Relaxed structures: Pm-3m YMg(100) on Pnma TiSi(110)

8 cells of YMg(100) on 3 of TiSi(110), with [010] along [1-10]; the film is strained by −1.6% and −2.1% in the plane and +2.5% along its normal. The learned potential PET-MAD placed the film on the substrate, for up to three pairs of terminations. DFT then relaxed up to 6 Å on each side of the interface, with the rest of the substrate held and the rest of the film rigid, and the same atoms of each slab alone.

The interface (32 Mg, 48 Si, 48 Ti and 32 Y atoms), relaxed in r2SCAN+rVV10:
160
Lattice="0 7.4433 0 -14.9643 0 0 0 0 40.32" pbc="T T F"
Ti -13.018 5.649 6.609
Ti -8.03 5.649 6.609
Ti -3.042 5.649 6.609
Si -10.524 4.837 6.681
Si -5.536 4.837 6.681
Si -0.548 4.837 6.681
Si -13.182 0.673 6.905
Si -8.194 0.673 6.905
Si -3.206 0.673 6.905
Ti -10.599 7.326 7.559
Ti -5.611 7.326 7.559
Ti -0.623 7.326 7.559
Ti -14.327 2.788 7.986
Ti -9.339 2.788 7.986
Ti -4.351 2.788 7.986
Si -11.782 2.088 8.156
Si -6.794 2.088 8.156
Si -1.806 2.088 8.156
Si -14.282 5.229 8.669
Si -9.294 5.229 8.669
Si -4.306 5.229 8.669
Ti -11.848 4.489 9.043
Ti -6.86 4.489 9.043
Ti -1.872 4.489 9.043
Ti -13.114 7.371 9.488
Ti -8.126 7.371 9.488
Ti -3.138 7.371 9.488
Si -10.722 6.614 9.951
Si -5.734 6.614 9.951
Si -0.746 6.614 9.951
Si -13.161 2.362 10.184
Si -8.173 2.362 10.184
Si -3.185 2.362 10.184
Ti -10.61 1.622 10.589
Ti -5.622 1.622 10.589
Ti -0.634 1.622 10.589
Ti -14.329 4.475 11.095
Ti -9.341 4.475 11.095
Ti -4.353 4.475 11.095
Si -11.75 3.738 11.492
Si -6.762 3.738 11.492
Si -1.774 3.738 11.492
Si -14.242 6.939 11.762
Si -9.254 6.939 11.762
Si -4.266 6.939 11.762
Ti -11.831 6.191 12.179
Ti -6.843 6.191 12.179
Ti -1.855 6.191 12.179
Ti -13.11 1.627 12.649
Ti -8.121 1.627 12.649
Ti -3.133 1.627 12.649
Si -10.684 0.87 13.07
Si -5.71 0.869 13.065
Si -0.715 0.867 13.084
Si -13.19 4.086 13.367
Si -8.201 4.081 13.366
Si -3.204 4.103 13.351
Ti -10.612 3.337 13.743
Ti -5.618 3.361 13.709
Ti -0.641 3.343 13.755
Ti -14.328 6.217 14.273
Ti -9.342 6.21 14.259
Ti -4.35 6.22 14.251
Si -6.791 5.483 14.64
Si -11.774 5.469 14.651
Si -1.79 5.484 14.669
Si -14.226 1.235 14.93
Si -9.213 1.233 14.921
Si -4.22 1.257 14.852
Ti -11.813 0.475 15.376
Ti -6.806 0.471 15.419
Ti -1.839 0.48 15.428
Ti -13.07 3.349 15.839
Ti -3.106 3.392 15.786
Ti -8.098 3.398 15.857
Si -5.661 2.642 16.098
Si -10.599 2.622 16.178
Si -0.657 2.647 16.205
Si -13.153 5.756 16.649
Si -3.165 5.828 16.638
Si -8.112 5.855 16.642
Ti -10.536 5.064 16.797
Ti -5.615 5.095 16.79
Ti -0.65 5.109 16.899
Ti -4.326 0.574 17.195
Ti -14.354 0.509 17.362
Ti -9.288 0.535 17.367
Si -11.662 7.084 17.893
Si -4.412 3.017 18.039
Ti -12.009 2.056 18.066
Ti -6.918 2.341 18.19
Si -6.57 7.204 18.168
Si -1.879 7.24 18.204
Ti -1.975 2.421 18.289
Si -14.387 3.044 18.309
Si -9.559 2.943 18.408
Y -12.125 4.743 19.528
Y -8.133 5.115 19.508
Y -4.094 5.293 19.529
Y -0.611 4.979 20.115
Y -4.31 1.18 20.186
Y -8.166 1.138 20.382
Y -0.241 1.094 20.372
Y -11.649 0.838 20.5
Mg -6.208 3.269 21.779
Mg -2.427 3.066 21.891
Mg -9.955 3.277 21.995
Mg -6.147 6.546 22.027
Mg -13.5 3.151 22.121
Mg -9.855 6.4 22.136
Mg -2.463 6.695 22.13
Mg -13.536 6.463 22.212
Y -8.025 1.141 23.948
Y -11.696 1.129 24.002
Y -0.506 1.128 23.976
Y -4.352 1.169 23.958
Y -4.266 4.821 24.018
Y -0.57 4.811 24.036
Y -7.97 4.798 24.097
Y -11.719 4.818 24.191
Mg -13.618 2.971 25.968
Mg -9.877 2.971 25.968
Mg -6.136 2.971 25.968
Mg -2.395 2.971 25.968
Mg -13.618 6.693 25.968
Mg -9.877 6.693 25.968
Mg -6.136 6.693 25.968
Mg -2.395 6.693 25.968
Y -11.748 1.11 27.916
Y -8.006 1.11 27.916
Y -4.265 1.11 27.916
Y -0.524 1.11 27.916
Y -11.748 4.832 27.916
Y -8.006 4.832 27.916
Y -4.265 4.832 27.916
Y -0.524 4.832 27.916
Mg -13.616 2.971 29.841
Mg -9.875 2.971 29.841
Mg -6.134 2.971 29.841
Mg -2.393 2.971 29.841
Mg -13.616 6.693 29.841
Mg -9.875 6.693 29.841
Mg -6.134 6.693 29.841
Mg -2.393 6.693 29.841
Y -11.749 1.11 31.795
Y -8.008 1.11 31.795
Y -4.267 1.11 31.795
Y -0.526 1.11 31.795
Y -11.749 4.832 31.795
Y -8.008 4.832 31.795
Y -4.267 4.832 31.795
Y -0.526 4.832 31.795
Mg -13.618 2.971 33.79
Mg -9.877 2.971 33.79
Mg -6.136 2.971 33.79
Mg -2.395 2.971 33.79
Mg -13.618 6.693 33.79
Mg -9.877 6.693 33.79
Mg -6.136 6.693 33.79
Mg -2.395 6.693 33.79

The strained slab of Pm-3m YMg(100) alone (32 Mg and 32 Y atoms), relaxed in r2SCAN+rVV10:
64
Lattice="0 7.4433 0 -14.9643 0 0 0 0 26.88" pbc="T T F"
Y -11.731 1.094 6.684
Y -7.99 1.094 6.684
Y -4.249 1.094 6.684
Y -0.508 1.094 6.684
Y -11.731 4.815 6.684
Y -7.99 4.815 6.684
Y -4.249 4.815 6.684
Y -0.508 4.815 6.684
Mg -13.601 2.954 8.533
Mg -9.86 2.954 8.533
Mg -6.119 2.954 8.533
Mg -2.378 2.954 8.533
Mg -13.601 6.676 8.533
Mg -9.86 6.676 8.533
Mg -6.119 6.676 8.533
Mg -2.378 6.676 8.533
Y -11.731 1.093 10.463
Y -7.99 1.093 10.463
Y -4.248 1.093 10.463
Y -0.507 1.093 10.463
Y -11.731 4.815 10.463
Y -7.99 4.815 10.463
Y -4.248 4.815 10.463
Y -0.507 4.815 10.463
Mg -13.601 2.953 12.408
Mg -9.86 2.953 12.408
Mg -6.119 2.953 12.408
Mg -2.378 2.953 12.408
Mg -13.601 6.675 12.408
Mg -9.86 6.675 12.408
Mg -6.119 6.675 12.408
Mg -2.378 6.675 12.408
Y -11.73 1.092 14.357
Y -7.989 1.092 14.357
Y -4.248 1.092 14.357
Y -0.507 1.092 14.357
Y -11.73 4.814 14.357
Y -7.989 4.814 14.357
Y -4.248 4.814 14.357
Y -0.507 4.814 14.357
Mg -13.599 2.953 16.282
Mg -9.858 2.953 16.282
Mg -6.117 2.953 16.282
Mg -2.376 2.953 16.282
Mg -13.599 6.674 16.282
Mg -9.858 6.674 16.282
Mg -6.117 6.674 16.282
Mg -2.376 6.674 16.282
Y -11.732 1.092 18.236
Y -7.991 1.092 18.236
Y -4.25 1.092 18.236
Y -0.509 1.092 18.236
Y -11.732 4.814 18.236
Y -7.991 4.814 18.236
Y -4.25 4.814 18.236
Y -0.509 4.814 18.236
Mg -13.601 2.953 20.231
Mg -9.86 2.953 20.231
Mg -6.119 2.953 20.231
Mg -2.378 2.953 20.231
Mg -13.601 6.675 20.231
Mg -9.86 6.675 20.231
Mg -6.119 6.675 20.231
Mg -2.378 6.675 20.231

The interface (32 Mg, 48 Si, 48 Ti and 32 Y atoms), relaxed in r2SCAN+rVV10:
160
Lattice="0 7.4433 0 -14.9643 0 0 0 0 40.96" pbc="T T F"
Si -13.129 0.611 6.659
Si -8.141 0.611 6.659
Si -3.152 0.611 6.659
Ti -10.615 0.014 7.276
Ti -5.627 0.014 7.276
Ti -0.639 0.014 7.276
Ti -14.362 2.746 7.776
Ti -9.374 2.746 7.776
Ti -4.386 2.746 7.776
Si -11.831 2.145 7.859
Si -6.843 2.145 7.859
Si -1.855 2.145 7.859
Si -14.331 5.261 8.13
Si -9.343 5.261 8.13
Si -4.355 5.261 8.13
Ti -11.873 4.509 8.788
Ti -6.884 4.509 8.788
Ti -1.896 4.509 8.788
Ti -13.111 7.362 9.187
Ti -8.123 7.362 9.187
Ti -3.135 7.362 9.187
Si -10.696 6.593 9.606
Si -5.708 6.593 9.606
Si -0.72 6.593 9.606
Si -13.149 2.371 9.91
Si -8.161 2.371 9.91
Si -3.172 2.371 9.91
Ti -10.604 1.622 10.284
Ti -5.616 1.622 10.284
Ti -0.628 1.622 10.284
Ti -14.319 4.509 10.726
Ti -9.331 4.509 10.726
Ti -4.343 4.509 10.726
Si -11.732 3.751 11.192
Si -6.744 3.751 11.192
Si -1.756 3.751 11.192
Si -14.239 6.955 11.459
Si -9.251 6.955 11.459
Si -4.263 6.955 11.459
Ti -11.835 6.202 11.879
Ti -6.847 6.202 11.879
Ti -1.859 6.202 11.879
Ti -13.11 1.627 12.331
Ti -8.121 1.627 12.331
Ti -3.133 1.627 12.331
Si -10.698 0.879 12.748
Si -5.71 0.879 12.748
Si -0.722 0.879 12.748
Si -13.192 4.101 13.027
Si -8.204 4.101 13.027
Si -3.216 4.101 13.027
Ti -10.616 3.353 13.444
Ti -5.627 3.353 13.444
Ti -0.639 3.353 13.444
Ti -14.322 6.236 13.878
Ti -9.326 6.239 13.905
Ti -4.341 6.245 13.914
Si -11.727 5.478 14.317
Si -6.768 5.491 14.31
Si -1.764 5.481 14.342
Si -14.233 1.275 14.578
Si -9.245 1.269 14.582
Si -4.258 1.27 14.653
Ti -11.811 0.514 15.056
Ti -6.837 0.511 15.072
Ti -1.827 0.509 15.085
Ti -13.09 3.389 15.523
Ti -8.088 3.371 15.521
Ti -3.11 3.414 15.517
Si -10.664 2.647 15.903
Si -0.683 2.641 15.922
Si -5.617 2.638 15.997
Si -13.169 5.907 16.09
Si -8.198 5.833 16.184
Si -3.196 5.882 16.178
Ti -5.609 5.152 16.508
Ti -10.61 5.118 16.608
Ti -0.585 5.096 16.61
Ti -14.318 0.528 16.948
Ti -9.372 0.513 16.955
Ti -4.343 0.501 17.134
Si -6.864 7.17 17.588
Si -1.774 7.145 17.652
Si -11.825 7.197 17.664
Si -14.253 2.869 17.915
Si -9.304 2.877 17.882
Ti -11.83 2.245 18.095
Ti -6.866 2.198 18.167
Ti -1.773 2.237 18.16
Ti -13.059 4.999 18.322
Ti -3.116 4.788 18.41
Ti -8.028 4.924 18.564
Si -5.553 4.433 18.869
Si -4.234 2.194 19.078
Si -10.782 4.416 19.116
Si -0.614 4.628 19.235
Y -9.965 7 19.947
Y -13.886 7.298 20.029
Y -5.95 7.042 20.251
Y -2.487 7.275 20.455
Y -13.4 3.253 20.743
Y -9.373 2.853 20.799
Y -2.395 3.318 21.071
Y -6.043 3.209 21.207
Mg -11.575 5.295 22.38
Mg -8.051 5.39 22.409
Mg -11.646 1.152 22.451
Mg -0.366 5.329 22.487
Mg -0.387 1.284 22.607
Mg -7.849 1.026 22.695
Mg -4.189 5.373 22.725
Mg -4.225 1.22 22.842
Y -13.494 3.271 24.458
Y -9.789 3.254 24.453
Y -6.112 3.28 24.599
Y -2.291 3.282 24.574
Y -13.491 6.949 24.599
Y -9.842 6.962 24.648
Y -2.217 6.971 24.642
Y -6.069 6.92 24.705
Mg -11.656 1.388 26.529
Mg -7.915 1.388 26.529
Mg -4.173 1.388 26.529
Mg -0.432 1.388 26.529
Mg -11.656 5.11 26.529
Mg -7.915 5.11 26.529
Mg -4.173 5.11 26.529
Mg -0.432 5.11 26.529
Y -13.526 3.249 28.477
Y -9.785 3.249 28.477
Y -6.044 3.249 28.477
Y -2.303 3.249 28.477
Y -13.526 6.971 28.477
Y -9.785 6.971 28.477
Y -6.044 6.971 28.477
Y -2.303 6.971 28.477
Mg -11.654 1.388 30.402
Mg -7.913 1.388 30.402
Mg -4.171 1.388 30.402
Mg -0.43 1.388 30.402
Mg -11.654 5.11 30.402
Mg -7.913 5.11 30.402
Mg -4.171 5.11 30.402
Mg -0.43 5.11 30.402
Y -13.528 3.249 32.356
Y -9.787 3.249 32.356
Y -6.045 3.249 32.356
Y -2.304 3.249 32.356
Y -13.528 6.971 32.356
Y -9.787 6.971 32.356
Y -6.045 6.971 32.356
Y -2.304 6.971 32.356
Mg -11.655 1.388 34.351
Mg -7.914 1.388 34.351
Mg -4.173 1.388 34.351
Mg -0.432 1.388 34.351
Mg -11.655 5.11 34.351
Mg -7.914 5.11 34.351
Mg -4.173 5.11 34.351
Mg -0.432 5.11 34.351

The interface (32 Mg, 48 Si, 48 Ti and 32 Y atoms), relaxed in r2SCAN+rVV10:
160
Lattice="0 7.4433 0 -14.9643 0 0 0 0 40.32" pbc="T T F"
Si -13.129 0.611 6.604
Si -8.141 0.611 6.604
Si -3.152 0.611 6.604
Ti -10.615 0.014 7.221
Ti -5.627 0.014 7.221
Ti -0.639 0.014 7.221
Ti -14.362 2.746 7.722
Ti -9.374 2.746 7.722
Ti -4.386 2.746 7.722
Si -11.831 2.145 7.805
Si -6.843 2.145 7.805
Si -1.855 2.145 7.805
Si -14.331 5.261 8.075
Si -9.343 5.261 8.075
Si -4.355 5.261 8.075
Ti -11.873 4.509 8.733
Ti -6.884 4.509 8.733
Ti -1.896 4.509 8.733
Ti -13.111 7.362 9.132
Ti -8.123 7.362 9.132
Ti -3.135 7.362 9.132
Si -10.696 6.593 9.552
Si -5.708 6.593 9.552
Si -0.72 6.593 9.552
Si -13.149 2.371 9.856
Si -8.161 2.371 9.856
Si -3.172 2.371 9.856
Ti -10.604 1.622 10.23
Ti -5.616 1.622 10.23
Ti -0.628 1.622 10.23
Ti -14.319 4.509 10.671
Ti -9.331 4.509 10.671
Ti -4.343 4.509 10.671
Si -11.732 3.751 11.138
Si -6.744 3.751 11.138
Si -1.756 3.751 11.138
Si -14.239 6.955 11.404
Si -9.251 6.955 11.404
Si -4.263 6.955 11.404
Ti -11.835 6.202 11.825
Ti -6.847 6.202 11.825
Ti -1.859 6.202 11.825
Ti -13.11 1.627 12.276
Ti -8.121 1.627 12.276
Ti -3.133 1.627 12.276
Si -10.698 0.879 12.694
Si -5.71 0.879 12.694
Si -0.722 0.879 12.694
Si -13.192 4.101 12.972
Si -8.204 4.101 12.972
Si -3.216 4.101 12.972
Ti -10.616 3.353 13.39
Ti -5.627 3.353 13.39
Ti -0.639 3.353 13.39
Ti -14.327 6.224 13.857
Ti -9.334 6.231 13.858
Ti -4.343 6.234 13.866
Si -11.749 5.471 14.287
Si -6.751 5.476 14.294
Si -1.773 5.466 14.299
Si -14.234 1.246 14.542
Si -9.247 1.264 14.537
Si -4.268 1.262 14.545
Ti -11.82 0.483 15.013
Ti -6.832 0.494 14.995
Ti -1.853 0.491 14.992
Ti -8.116 3.404 15.436
Ti -13.107 3.379 15.456
Ti -3.122 3.376 15.451
Si -10.695 2.639 15.833
Si -0.686 2.622 15.841
Si -5.715 2.646 15.855
Si -13.191 5.852 16.125
Si -8.187 5.882 16.132
Si -3.223 5.846 16.155
Ti -10.596 5.117 16.577
Ti -5.63 5.131 16.627
Ti -0.627 5.061 16.595
Ti -9.354 0.546 16.948
Ti -14.339 0.494 16.974
Ti -4.374 0.537 16.963
Si -1.823 7.184 17.509
Si -11.813 7.177 17.586
Si -6.844 7.245 17.562
Si -9.29 2.983 17.705
Si -14.271 2.858 17.814
Si -4.331 2.946 17.752
Ti -1.905 2.232 17.989
Ti -11.801 2.239 18.067
Ti -6.896 2.283 18.094
Ti -13.07 4.974 18.445
Ti -3.079 4.967 18.522
Ti -8.088 5.052 18.488
Si -10.666 4.442 19.07
Si -5.688 4.424 19.159
Si -0.6 4.428 19.16
Mg -9.995 6.985 19.708
Mg -5.24 6.883 19.773
Mg -13.181 7.331 20.039
Mg -1.665 7.11 20.125
Mg -4.791 2.264 20.246
Mg -9.335 2.406 20.213
Mg -13.403 2.816 20.434
Mg -1.774 2.704 20.794
Y -7.268 4.428 21.666
Y -11.142 4.776 21.891
Y -7.359 0.694 22.037
Y -3.755 4.841 21.963
Y -14.906 5.014 22.052
Y -11.262 0.983 22.4
Y -3.597 0.775 22.554
Y -14.876 0.965 22.63
Mg -5.57 2.841 24.045
Mg -9.189 2.863 23.987
Mg -13.023 3.047 24.104
Mg -1.824 3.022 24.066
Mg -9.232 6.418 24.064
Mg -5.639 6.378 24.13
Mg -12.967 6.412 24.232
Mg -1.795 6.379 24.273
Y -14.887 0.943 26.091
Y -11.146 0.943 26.091
Y -7.405 0.943 26.091
Y -3.664 0.943 26.091
Y -14.887 4.665 26.091
Y -11.146 4.665 26.091
Y -7.405 4.665 26.091
Y -3.664 4.665 26.091
Mg -13.017 2.804 28.039
Mg -9.275 2.804 28.039
Mg -5.534 2.804 28.039
Mg -1.793 2.804 28.039
Mg -13.017 6.526 28.039
Mg -9.275 6.526 28.039
Mg -5.534 6.526 28.039
Mg -1.793 6.526 28.039
Y -14.891 0.946 29.974
Y -11.15 0.946 29.974
Y -7.409 0.946 29.974
Y -3.668 0.946 29.974
Y -14.891 4.668 29.974
Y -11.15 4.668 29.974
Y -7.409 4.668 29.974
Y -3.668 4.668 29.974
Mg -13.017 2.807 31.918
Mg -9.276 2.807 31.918
Mg -5.535 2.807 31.918
Mg -1.794 2.807 31.918
Mg -13.017 6.529 31.918
Mg -9.276 6.529 31.918
Mg -5.535 6.529 31.918
Mg -1.794 6.529 31.918
Y -14.889 0.946 33.799
Y -11.148 0.946 33.799
Y -7.407 0.946 33.799
Y -3.666 0.946 33.799
Y -14.889 4.667 33.799
Y -11.148 4.667 33.799
Y -7.407 4.667 33.799
Y -3.666 4.667 33.799

The strained slab of Pm-3m YMg(100) alone (32 Mg and 32 Y atoms), relaxed in r2SCAN+rVV10:
64
Lattice="0 7.4433 0 -14.9643 0 0 0 0 26.88" pbc="T T F"
Mg -13.019 2.741 6.59
Mg -9.278 2.741 6.59
Mg -5.537 2.741 6.59
Mg -1.796 2.741 6.59
Mg -13.019 6.463 6.59
Mg -9.278 6.463 6.59
Mg -5.537 6.463 6.59
Mg -1.796 6.463 6.59
Y -14.89 0.88 8.64
Y -11.149 0.88 8.64
Y -7.408 0.88 8.64
Y -3.667 0.88 8.64
Y -14.89 4.602 8.64
Y -11.149 4.602 8.64
Y -7.408 4.602 8.64
Y -3.667 4.602 8.64
Mg -13.019 2.741 10.591
Mg -9.278 2.741 10.591
Mg -5.537 2.741 10.591
Mg -1.796 2.741 10.591
Mg -13.019 6.463 10.591
Mg -9.278 6.463 10.591
Mg -5.537 6.463 10.591
Mg -1.796 6.463 10.591
Y -14.89 0.88 12.523
Y -11.149 0.88 12.523
Y -7.408 0.88 12.523
Y -3.667 0.88 12.523
Y -14.89 4.602 12.523
Y -11.149 4.602 12.523
Y -7.408 4.602 12.523
Y -3.667 4.602 12.523
Mg -13.019 2.741 14.472
Mg -9.278 2.741 14.472
Mg -5.537 2.741 14.472
Mg -1.796 2.741 14.472
Mg -13.019 6.463 14.472
Mg -9.278 6.463 14.472
Mg -5.537 6.463 14.472
Mg -1.796 6.463 14.472
Y -14.894 0.883 16.407
Y -11.153 0.883 16.407
Y -7.412 0.883 16.407
Y -3.671 0.883 16.407
Y -14.894 4.604 16.407
Y -11.153 4.604 16.407
Y -7.412 4.604 16.407
Y -3.671 4.604 16.407
Mg -13.02 2.744 18.35
Mg -9.279 2.744 18.35
Mg -5.538 2.744 18.35
Mg -1.797 2.744 18.35
Mg -13.02 6.466 18.35
Mg -9.279 6.466 18.35
Mg -5.538 6.466 18.35
Mg -1.797 6.466 18.35
Y -14.892 0.882 20.231
Y -11.151 0.882 20.231
Y -7.41 0.882 20.231
Y -3.669 0.882 20.231
Y -14.892 4.604 20.231
Y -11.151 4.604 20.231
Y -7.41 4.604 20.231
Y -3.669 4.604 20.231
